Relaxed structures: Pm-3m Ni3Si(100) on Pm-3m SrTiO3(100)

5 cells of Ni3Si(100) on 4 of SrTiO3(100), with [02-1] along [010]; the film is strained by +0.9% and +0.9% in the plane and −0.8% along its normal. The learned potential PET-MAD placed the film on the substrate, for up to three pairs of terminations. DFT then relaxed up to 6 Å on each side of the interface, with the rest of the substrate held and the rest of the film rigid, and the same atoms of each slab alone.

The interface (60 Ni, 60 O, 20 Si, 20 Sr and 20 Ti atoms), relaxed in r2SCAN+rVV10:
180
Lattice="7.804 0 0 0 7.804 0 0 0 44.8" pbc="T T F"
O 1.948 1.948 6.673
O 5.85 1.948 6.673
O 1.948 5.85 6.673
O 5.85 5.85 6.673
Sr 0.004 0.002 6.881
Sr 3.906 0.002 6.881
Sr 0.004 3.904 6.881
Sr 3.906 3.904 6.881
O 3.901 1.949 8.618
O 7.803 1.949 8.618
Ti 1.952 1.952 8.573
Ti 5.854 1.952 8.573
O 1.95 3.9 8.618
O 5.852 3.9 8.618
Ti 1.952 5.854 8.573
O 3.901 5.851 8.618
Ti 5.854 5.854 8.573
O 7.803 5.851 8.618
O 1.95 7.802 8.618
O 5.852 7.802 8.618
Sr 0.002 0.001 10.626
Sr 3.904 0.001 10.626
O 1.95 1.949 10.584
O 5.852 1.949 10.584
Sr 0.002 3.903 10.626
Sr 3.904 3.903 10.626
O 1.95 5.851 10.584
O 5.852 5.851 10.584
O 1.951 0 12.519
O 5.853 0 12.519
O 0 1.951 12.519
Ti 1.951 1.951 12.519
O 3.902 1.951 12.519
Ti 5.853 1.951 12.519
O 1.951 3.902 12.519
O 5.853 3.902 12.519
O 0 5.853 12.519
Ti 1.951 5.853 12.519
O 3.902 5.853 12.519
Ti 5.853 5.853 12.519
Sr 0 0 14.47
Sr 3.902 0 14.47
O 1.951 1.951 14.47
O 5.853 1.951 14.47
Sr 0 3.902 14.47
Sr 3.902 3.902 14.47
O 1.951 5.853 14.47
O 5.853 5.853 14.47
O 1.951 0 16.421
O 5.853 0 16.421
O 0 1.951 16.421
Ti 1.951 1.951 16.421
O 3.902 1.951 16.421
Ti 5.853 1.951 16.421
O 1.951 3.902 16.421
O 5.853 3.902 16.421
O 0 5.853 16.421
Ti 1.951 5.853 16.421
O 3.902 5.853 16.421
Ti 5.853 5.853 16.421
Sr 0 0 18.372
Sr 3.902 0 18.372
O 1.951 1.951 18.372
O 5.853 1.951 18.372
Sr 0 3.902 18.372
Sr 3.902 3.902 18.372
O 1.951 5.853 18.372
O 5.853 5.853 18.372
O 1.873 0 20.317
O 3.903 1.872 20.317
O 0.001 2.03 20.317
Ti 1.95 1.952 20.308
Ti 5.851 1.952 20.333
O 2.031 3.902 20.317
O 5.774 3.904 20.319
O 7.802 5.773 20.32
Ti 1.951 5.854 20.332
O 3.905 5.933 20.32
Ti 5.853 5.854 20.293
O 5.933 7.801 20.32
Sr 0.009 0.011 22.248
Sr 3.892 0.01 22.248
Sr 0.01 3.893 22.248
Sr 3.892 3.893 22.248
O 1.952 1.951 22.26
O 5.854 1.952 22.284
O 1.952 5.854 22.284
O 5.854 5.853 22.267
Ti 5.854 5.854 24.145
O 7.801 1.613 24.222
Ti 1.952 1.952 24.193
O 3.907 2.29 24.221
O 1.614 3.907 24.221
O 6.201 3.911 24.228
O 3.912 5.506 24.228
O 7.796 6.201 24.227
O 2.291 7.8 24.222
O 5.507 7.796 24.227
Ti 5.854 1.952 24.27
Ti 1.952 5.854 24.27
Ni 2.592 0.291 26.128
Ni 0.291 1.314 26.128
Ni 3.615 2.591 26.128
Ni 1.315 3.615 26.128
Ni 6.628 4.184 26.076
Ni 4.184 5.082 26.076
Ni 7.526 6.627 26.075
Ni 5.083 7.526 26.075
Ni 5.855 1.953 26.696
Ni 1.953 5.855 26.696
Si 5.855 5.854 27.677
Ni 6.695 0.172 27.898
Si 4.159 1.123 27.88
Ni 1.954 1.953 27.86
Si 7.552 2.783 27.88
Ni 5.014 3.733 27.898
Si 2.783 4.158 27.88
Ni 0.173 5.014 27.898
Ni 3.734 6.695 27.898
Si 1.123 7.552 27.88
Ni 5.856 1.953 29.439
Ni 1.953 5.855 29.439
Ni 2.718 0.377 29.607
Ni 0.377 1.188 29.607
Ni 3.53 2.718 29.608
Ni 1.188 3.529 29.608
Ni 6.611 4.277 29.664
Ni 4.277 5.1 29.664
Ni 7.434 6.61 29.664
Ni 5.1 7.434 29.665
Ni 6.636 0.392 31.315
Si 4.295 1.173 31.315
Ni 1.953 1.953 31.315
Si 7.416 2.733 31.315
Ni 5.075 3.514 31.315
Si 2.734 4.294 31.315
Ni 0.393 5.075 31.315
Si 5.855 5.855 31.315
Ni 3.514 6.635 31.315
Si 1.173 7.416 31.315
Ni 2.734 0.392 33.029
Ni 0.393 1.173 33.029
Ni 5.855 1.953 33.029
Ni 3.514 2.733 33.029
Ni 1.173 3.514 33.029
Ni 6.636 4.294 33.029
Ni 4.295 5.075 33.029
Ni 1.953 5.855 33.029
Ni 7.416 6.635 33.029
Ni 5.075 7.416 33.029
Ni 6.635 0.392 34.733
Si 4.298 1.172 34.718
Ni 1.953 1.953 34.733
Si 7.42 2.733 34.718
Ni 5.075 3.514 34.733
Si 2.737 4.294 34.718
Ni 0.392 5.075 34.733
Si 5.859 5.855 34.718
Ni 3.514 6.636 34.733
Si 1.176 7.415 34.718
Ni 2.734 0.393 36.447
Ni 0.393 1.172 36.448
Ni 5.855 1.954 36.447
Ni 3.514 2.733 36.448
Ni 1.173 3.515 36.447
Ni 6.636 4.294 36.448
Ni 4.295 5.076 36.447
Ni 1.954 5.854 36.448
Ni 7.416 6.637 36.447
Ni 5.075 7.415 36.448
Si 4.296 1.171 38.046
Si 7.418 2.732 38.046
Si 2.736 4.293 38.046
Si 5.857 5.854 38.046
Si 1.175 7.415 38.046
Ni 6.639 0.393 38.178
Ni 1.956 1.954 38.178
Ni 5.078 3.515 38.178
Ni 0.396 5.076 38.178
Ni 3.517 6.637 38.178

The strained slab of Pm-3m Ni3Si(100) alone (60 Ni and 20 Si atoms), relaxed in r2SCAN+rVV10:
80
Lattice="7.804 0 0 0 7.804 0 0 0 25.6" pbc="T T F"
Ni 2.74 0.395 6.862
Ni 0.396 1.171 6.862
Ni 5.859 1.955 6.863
Ni 3.517 2.735 6.863
Ni 1.176 3.516 6.862
Ni 6.64 4.295 6.861
Ni 4.3 5.077 6.861
Ni 1.958 5.854 6.863
Ni 7.42 6.638 6.861
Ni 5.079 7.414 6.861
Si 4.3 1.176 8.437
Si 7.421 2.734 8.437
Si 2.738 4.297 8.437
Si 5.861 5.857 8.438
Si 1.18 7.417 8.437
Ni 6.637 0.392 8.485
Ni 1.955 1.954 8.485
Ni 5.078 3.517 8.485
Ni 0.394 5.077 8.485
Ni 3.518 6.635 8.486
Ni 2.735 0.393 10.178
Ni 0.394 1.174 10.178
Ni 5.857 1.954 10.179
Ni 3.517 2.733 10.178
Ni 1.176 3.515 10.178
Ni 6.638 4.294 10.178
Ni 4.296 5.075 10.179
Ni 1.955 5.856 10.178
Ni 7.418 6.636 10.179
Ni 5.077 7.417 10.179
Ni 6.639 0.393 11.876
Si 4.297 1.173 11.876
Ni 1.956 1.953 11.876
Si 7.419 2.734 11.876
Ni 5.078 3.514 11.876
Si 2.737 4.295 11.876
Ni 0.395 5.075 11.876
Si 5.858 5.855 11.876
Ni 3.517 6.636 11.876
Si 1.176 7.416 11.876
Ni 2.737 0.393 13.591
Ni 0.395 1.173 13.591
Ni 5.858 1.953 13.591
Ni 3.517 2.734 13.591
Ni 1.176 3.514 13.591
Ni 6.639 4.295 13.591
Ni 4.297 5.075 13.591
Ni 1.956 5.855 13.591
Ni 7.419 6.636 13.591
Ni 5.078 7.416 13.591
Ni 6.638 0.393 15.295
Si 4.301 1.173 15.28
Ni 1.956 1.954 15.295
Si 7.422 2.733 15.28
Ni 5.077 3.514 15.295
Si 2.74 4.294 15.28
Ni 0.395 5.075 15.295
Si 5.862 5.855 15.28
Ni 3.517 6.636 15.295
Si 1.179 7.416 15.28
Ni 2.737 0.394 17.009
Ni 0.396 1.172 17.01
Ni 5.858 1.954 17.009
Ni 3.517 2.733 17.01
Ni 1.176 3.515 17.009
Ni 6.639 4.294 17.01
Ni 4.297 5.076 17.009
Ni 1.956 5.855 17.01
Ni 7.419 6.637 17.009
Ni 5.078 7.416 17.01
Si 4.299 1.172 18.608
Si 7.421 2.733 18.608
Si 2.738 4.293 18.608
Si 5.86 5.854 18.608
Si 1.177 7.415 18.608
Ni 6.642 0.394 18.739
Ni 1.959 1.954 18.739
Ni 5.081 3.515 18.739
Ni 0.399 5.076 18.739
Ni 3.52 6.637 18.739

The interface (60 Ni, 60 O, 20 Si, 20 Sr and 20 Ti atoms), relaxed in r2SCAN+rVV10:
180
Lattice="7.804 0 0 0 7.804 0 0 0 44.8" pbc="T T F"
O 1.948 1.948 6.628
O 5.85 1.948 6.628
O 1.948 5.85 6.628
O 5.85 5.85 6.628
Sr 0.004 0.002 6.836
Sr 3.906 0.002 6.836
Sr 0.004 3.904 6.836
Sr 3.906 3.904 6.836
Ti 1.952 1.952 8.528
Ti 5.854 1.952 8.528
Ti 1.952 5.854 8.528
Ti 5.854 5.854 8.528
O 3.901 1.949 8.574
O 7.803 1.949 8.574
O 1.95 3.9 8.573
O 5.852 3.9 8.573
O 3.901 5.851 8.574
O 7.803 5.851 8.574
O 1.95 7.802 8.573
O 5.852 7.802 8.573
O 1.95 1.949 10.539
O 5.852 1.949 10.539
O 1.95 5.851 10.539
O 5.852 5.851 10.539
Sr 0.002 0.001 10.582
Sr 3.904 0.001 10.582
Sr 0.002 3.903 10.582
Sr 3.904 3.903 10.582
O 1.951 0 12.474
O 5.853 0 12.474
O 0 1.951 12.474
Ti 1.951 1.951 12.474
O 3.902 1.951 12.474
Ti 5.853 1.951 12.474
O 1.951 3.902 12.474
O 5.853 3.902 12.474
O 0 5.853 12.474
Ti 1.951 5.853 12.474
O 3.902 5.853 12.474
Ti 5.853 5.853 12.474
Sr 0 0 14.425
Sr 3.902 0 14.425
O 1.951 1.951 14.425
O 5.853 1.951 14.425
Sr 0 3.902 14.425
Sr 3.902 3.902 14.425
O 1.951 5.853 14.425
O 5.853 5.853 14.425
O 1.951 0 16.376
O 5.853 0 16.376
O 0 1.951 16.376
Ti 1.951 1.951 16.376
O 3.902 1.951 16.376
Ti 5.853 1.951 16.376
O 1.951 3.902 16.376
O 5.853 3.902 16.376
O 0 5.853 16.376
Ti 1.951 5.853 16.376
O 3.902 5.853 16.376
Ti 5.853 5.853 16.376
Sr 0 0 18.327
Sr 3.902 0 18.327
O 1.951 1.951 18.327
O 5.853 1.951 18.327
Sr 0 3.902 18.327
Sr 3.902 3.902 18.327
O 1.951 5.853 18.327
O 5.853 5.853 18.327
O 1.902 0.002 20.192
O 5.819 3.9 20.246
O 3.912 5.883 20.166
Ti 1.944 1.946 20.262
O 3.902 1.922 20.273
O -0.001 1.993 20.27
Ti 5.829 1.967 20.263
Ti 1.964 5.882 20.303
Ti 5.806 5.856 20.258
O 5.883 7.802 20.299
O 1.983 3.9 20.378
O 0.004 5.823 20.386
Sr 7.779 0.058 22.112
Sr 7.714 3.889 22.13
Sr 3.921 0.055 22.225
O 1.972 1.741 22.234
O 5.857 1.984 22.243
Sr 3.868 3.909 22.243
O 5.645 5.778 22.245
O 2.242 6.044 22.245
O 1.729 3.885 23.808
O 0.029 6.058 23.767
Ti 1.916 2.007 24.125
Ti 1.798 5.734 24.139
Ti 5.937 5.834 24.122
O 5.527 7.741 24.128
O 0.041 1.537 24.163
Ti 5.849 1.959 24.202
O 3.906 2.274 24.202
O 6.267 3.876 24.234
O 2.416 7.801 24.538
O 4.024 5.329 24.572
Ni 5.441 7.594 26.039
Ni 0.156 1.422 26.104
Ni 3.551 2.535 26.123
Ni 6.631 4.069 26.147
Si 2.558 0.172 26.237
Si 3.996 4.984 26.241
Si 1.095 3.487 26.532
Ni 1.703 5.683 26.479
Si 7.374 6.504 26.538
Si 5.791 1.917 26.776
Ni 5.67 5.758 27.813
Ni 3.437 6.558 27.849
Ni 1.887 1.832 27.886
Ni 4.157 1.013 27.975
Ni 4.921 3.506 27.997
Ni 2.648 4.169 28.048
Ni 1.089 7.403 27.985
Ni 6.583 0.283 28.122
Ni 7.356 2.689 28.16
Ni 0.215 4.995 28.172
Ni 3.411 2.604 29.713
Ni 6.442 4.246 29.749
Ni 1.895 5.809 29.696
Ni 4.944 7.279 29.7
Si 2.635 0.304 29.759
Ni 0.346 1.093 29.75
Si 5.722 1.87 29.753
Si 1.119 3.418 29.795
Si 4.179 5.015 29.768
Si 7.306 6.552 29.795
Ni 6.529 0.306 31.453
Ni 4.187 1.087 31.453
Ni 1.846 1.867 31.453
Ni 7.309 2.648 31.453
Ni 4.968 3.428 31.453
Ni 2.627 4.208 31.453
Ni 0.285 4.989 31.453
Ni 5.748 5.769 31.453
Ni 3.407 6.55 31.453
Ni 1.066 7.33 31.453
Si 2.627 0.306 33.168
Ni 0.285 1.087 33.168
Si 5.748 1.867 33.168
Ni 3.407 2.648 33.168
Si 1.066 3.428 33.168
Ni 6.529 4.208 33.168
Si 4.187 4.989 33.168
Ni 1.846 5.769 33.168
Si 7.309 6.55 33.168
Ni 4.968 7.33 33.168
Ni 6.528 0.307 34.866
Ni 4.186 1.088 34.866
Ni 1.845 1.868 34.866
Ni 7.308 2.649 34.866
Ni 4.967 3.429 34.866
Ni 2.625 4.209 34.866
Ni 0.284 4.989 34.866
Ni 5.747 5.77 34.866
Ni 3.406 6.55 34.866
Ni 1.065 7.331 34.866
Si 2.628 0.308 36.606
Ni 0.285 1.088 36.559
Si 5.749 1.868 36.606
Ni 3.407 2.649 36.559
Si 1.067 3.429 36.606
Ni 6.528 4.209 36.559
Si 4.189 4.99 36.606
Ni 1.846 5.77 36.559
Si 7.31 6.551 36.606
Ni 4.967 7.331 36.559
Ni 6.53 0.306 38.182
Ni 4.187 1.088 38.182
Ni 1.847 1.867 38.182
Ni 7.309 2.649 38.182
Ni 4.969 3.428 38.182
Ni 2.627 4.21 38.182
Ni 0.286 4.988 38.182
Ni 5.748 5.77 38.182
Ni 3.408 6.549 38.182
Ni 1.066 7.331 38.182

The strained slab of Pm-3m Ni3Si(100) alone (60 Ni and 20 Si atoms), relaxed in r2SCAN+rVV10:
80
Lattice="7.804 0 0 0 7.804 0 0 0 25.6" pbc="T T F"
Ni 0.286 1.101 6.814
Ni 3.407 2.661 6.814
Ni 6.529 4.222 6.814
Ni 1.847 5.783 6.814
Ni 4.968 7.344 6.814
Si 2.627 0.32 7.01
Si 5.749 1.881 7.01
Si 1.066 3.441 7.01
Si 4.188 5.002 7.01
Si 7.309 6.563 7.01
Ni 6.529 0.32 8.574
Ni 4.188 1.1 8.574
Ni 1.847 1.881 8.574
Ni 7.309 2.661 8.574
Ni 4.968 3.442 8.574
Ni 2.627 4.222 8.574
Ni 0.286 5.002 8.574
Ni 5.748 5.783 8.574
Ni 3.407 6.563 8.574
Ni 1.066 7.344 8.574
Si 2.627 0.32 10.342
Ni 0.286 1.1 10.28
Si 5.749 1.881 10.342
Ni 3.407 2.661 10.28
Si 1.066 3.442 10.342
Ni 6.529 4.222 10.28
Si 4.188 5.002 10.342
Ni 1.846 5.783 10.28
Si 7.309 6.563 10.342
Ni 4.968 7.344 10.28
Ni 6.529 0.32 12.01
Ni 4.188 1.1 12.01
Ni 1.846 1.881 12.01
Ni 7.309 2.661 12.01
Ni 4.968 3.442 12.01
Ni 2.627 4.222 12.01
Ni 0.286 5.002 12.01
Ni 5.748 5.783 12.01
Ni 3.407 6.563 12.01
Ni 1.066 7.344 12.01
Si 2.627 0.32 13.725
Ni 0.286 1.1 13.725
Si 5.748 1.881 13.725
Ni 3.407 2.661 13.725
Si 1.066 3.442 13.725
Ni 6.529 4.222 13.725
Si 4.188 5.002 13.725
Ni 1.846 5.783 13.725
Si 7.309 6.563 13.725
Ni 4.968 7.344 13.725
Ni 6.528 0.321 15.423
Ni 4.186 1.101 15.422
Ni 1.846 1.881 15.423
Ni 7.308 2.662 15.422
Ni 4.967 3.442 15.423
Ni 2.626 4.223 15.422
Ni 0.285 5.003 15.423
Ni 5.747 5.784 15.422
Ni 3.406 6.564 15.423
Ni 1.065 7.345 15.422
Ni 0.285 1.101 17.116
Ni 3.407 2.662 17.116
Ni 6.529 4.223 17.116
Ni 1.846 5.784 17.116
Ni 4.968 7.345 17.116
Si 2.628 0.321 17.163
Si 5.75 1.882 17.163
Si 1.067 3.443 17.163
Si 4.189 5.003 17.163
Si 7.31 6.564 17.163
Ni 6.53 0.32 18.739
Ni 4.188 1.101 18.738
Ni 1.848 1.88 18.739
Ni 7.309 2.662 18.738
Ni 4.969 3.441 18.739
Ni 2.627 4.223 18.738
Ni 0.287 5.002 18.739
Ni 5.748 5.784 18.738
Ni 3.408 6.563 18.739
Ni 1.066 7.345 18.738

The interface (60 Ni, 60 O, 20 Si, 20 Sr and 20 Ti atoms), relaxed in r2SCAN+rVV10:
180
Lattice="7.804 0 0 0 7.804 0 0 0 44.8" pbc="T T F"
O 1.989 0.035 6.572
O 5.891 0.035 6.572
O 0.046 1.979 6.579
O 3.948 1.979 6.579
O 1.989 3.937 6.572
O 5.891 3.937 6.572
O 0.046 5.881 6.579
O 3.948 5.881 6.579
Ti 1.89 1.905 6.666
Ti 5.792 1.905 6.666
Ti 1.89 5.806 6.666
Ti 5.792 5.806 6.666
Sr 3.867 3.886 8.406
Sr 7.769 3.886 8.406
Sr 3.867 7.787 8.406
Sr 7.769 7.787 8.406
O 1.97 1.957 8.507
O 5.872 1.957 8.507
O 1.97 5.859 8.507
O 5.872 5.859 8.507
O 1.979 0.001 10.458
O 5.881 0.001 10.458
Ti 1.908 1.948 10.475
Ti 5.81 1.948 10.475
O 0.022 1.952 10.457
O 3.924 1.952 10.457
O 1.979 3.902 10.458
O 5.881 3.902 10.458
Ti 1.908 5.85 10.475
Ti 5.81 5.85 10.475
O 0.022 5.854 10.457
O 3.924 5.854 10.457
Sr 0 0 12.396
Sr 3.902 0 12.396
O 1.951 1.951 12.396
O 5.853 1.951 12.396
Sr 0 3.902 12.396
Sr 3.902 3.902 12.396
O 1.951 5.853 12.396
O 5.853 5.853 12.396
O 1.951 0 14.347
O 5.853 0 14.347
O 0 1.951 14.347
Ti 1.951 1.951 14.347
O 3.902 1.951 14.347
Ti 5.853 1.951 14.347
O 1.951 3.902 14.347
O 5.853 3.902 14.347
O 0 5.853 14.347
Ti 1.951 5.853 14.347
O 3.902 5.853 14.347
Ti 5.853 5.853 14.347
Sr 0 0 16.298
Sr 3.902 0 16.298
O 1.951 1.951 16.298
O 5.853 1.951 16.298
Sr 0 3.902 16.298
Sr 3.902 3.902 16.298
O 1.951 5.853 16.298
O 5.853 5.853 16.298
O 1.951 0 18.249
O 5.853 0 18.249
O 0 1.951 18.249
Ti 1.951 1.951 18.249
O 3.902 1.951 18.249
Ti 5.853 1.951 18.249
O 1.951 3.902 18.249
O 5.853 3.902 18.249
O 0 5.853 18.249
Ti 1.951 5.853 18.249
O 3.902 5.853 18.249
Ti 5.853 5.853 18.249
Sr 3.91 0.008 20.154
O 5.815 1.934 20.195
O 1.998 1.967 20.191
Sr 0.001 3.909 20.155
Sr 3.901 3.894 20.155
O 1.905 5.837 20.191
O 5.892 5.87 20.195
Sr 7.795 7.796 20.154
O 0.005 1.952 22.025
O 3.897 5.853 22.025
O 1.951 0 22.081
O 5.853 3.902 22.093
O 5.854 0 22.177
Ti 1.934 1.939 22.159
O 3.907 1.95 22.215
Ti 5.874 1.965 22.175
O 1.952 3.902 22.157
Ti 5.832 5.838 22.175
Ti 1.968 5.864 22.158
O 7.8 5.853 22.215
Sr 7.797 0.003 23.859
Sr 0.042 3.913 23.872
Sr 3.86 3.89 23.872
Sr 3.909 7.8 23.858
O 1.786 1.874 24.106
O 6.057 2.037 24.118
O 5.65 5.766 24.118
O 2.116 5.929 24.106
Ni 1.395 1.611 26.032
Ni 6.468 2.316 26.03
Ni 5.241 5.489 26.029
Ni 2.506 6.193 26.031
Ni 5.853 0 26.424
Ni 3.582 0.805 26.538
Ni 0.321 6.999 26.539
Ni 4.224 3.119 26.583
Ni 1.952 3.902 26.572
Ni 7.484 4.685 26.583
Ni 0.267 2.876 27.921
Ni 3.637 4.93 27.92
Si 7.42 0.757 27.956
Ni 5.237 1.59 28.048
Si 2.647 2.298 28.038
Si 5.854 3.902 27.957
Si 1.257 5.505 28.038
Ni 6.47 6.213 28.048
Si 4.287 7.048 27.957
Ni 1.952 7.803 27.987
Ni 4.269 3.141 29.644
Ni 1.952 3.902 29.604
Ni 7.438 4.663 29.644
Ni 5.854 0 29.746
Ni 3.534 0.791 29.679
Ni 1.169 1.543 29.737
Ni 2.735 6.26 29.737
Ni 0.369 7.013 29.678
Ni 6.631 2.363 29.787
Ni 5.077 5.441 29.787
Ni 1.952 0 31.423
Si 7.415 0.78 31.423
Ni 5.073 1.561 31.423
Si 2.732 2.341 31.423
Ni 0.391 3.121 31.423
Si 5.854 3.902 31.423
Ni 3.513 4.682 31.423
Si 1.171 5.463 31.423
Ni 6.634 6.243 31.423
Si 4.293 7.023 31.423
Ni 5.854 0 33.137
Ni 3.513 0.78 33.137
Ni 1.171 1.561 33.137
Ni 6.634 2.341 33.137
Ni 4.293 3.121 33.137
Ni 1.952 3.902 33.137
Ni 7.415 4.682 33.137
Ni 5.073 5.463 33.137
Ni 2.732 6.243 33.137
Ni 0.391 7.023 33.137
Ni 1.951 0 34.841
Si 7.418 0.78 34.826
Ni 5.073 1.561 34.841
Si 2.735 2.341 34.826
Ni 0.39 3.122 34.841
Si 5.857 3.902 34.826
Ni 3.512 4.682 34.841
Si 1.175 5.462 34.826
Ni 6.634 6.243 34.841
Si 4.296 7.023 34.826
Ni 5.854 0.001 36.555
Ni 3.513 0.78 36.556
Ni 1.171 1.562 36.555
Ni 6.634 2.341 36.556
Ni 4.293 3.123 36.555
Ni 1.952 3.901 36.556
Ni 7.415 4.683 36.555
Ni 5.073 5.462 36.556
Ni 2.732 6.244 36.555
Ni 0.391 7.023 36.556
Si 7.416 0.779 38.154
Si 2.734 2.34 38.154
Si 5.855 3.901 38.154
Si 1.173 5.462 38.154
Si 4.295 7.022 38.154
Ni 1.955 0.001 38.286
Ni 5.076 1.562 38.286
Ni 0.394 3.123 38.286
Ni 3.516 4.683 38.286
Ni 6.637 6.244 38.286
